Relaxed surfaces of HfTa2N4 (Cmcm)

Miller indices refer to the conventional cell with roughly a = 3.0 Å, b = 10.1 Å, c = 10.2 Å. A slab's termination, or an adsorbate's site, needn't be the most stable one. Unless it was free, the lattice is the bulk crystal's, which may come from another functional.

A (001) slab (4 Hf, 16 N and 8 Ta atoms), relaxed in r2SCAN with the first 14 atoms held:
28
Lattice="3.0152 0 0 1.5076 5.0364 0 0 0 34.1115" pbc="T T F"
N 1.508 2.271 12.611
Ta 3.015 3.745 13.087
N 0 0 13.833
Ta 1.508 1.291 14.578
N 3.015 2.765 15.054
N 1.508 0.311 16.389
Hf 1.508 3.768 16.389
N 3.015 2.765 17.723
Ta 1.508 1.291 18.199
N 0 0 18.944
Ta 3.015 3.745 19.69
N 1.508 2.271 20.166
Hf 3.015 1.269 21.5
N 3.015 4.725 21.5
N 3.015 2.691 7.619
Ta 1.508 1.48 8.198
N 3.015 0.105 8.71
Ta 3.015 3.82 9.328
N 1.507 2.292 9.993
Hf 3.015 1.236 11.301
N 3.015 4.679 11.272
N 1.508 2.231 22.841
Ta 3.015 3.677 23.246
N 1.507 4.966 24.133
Ta 1.507 1.336 24.861
N 3.015 2.731 25.368
Hf 1.507 4.096 26.095
N 1.507 0.379 26.584
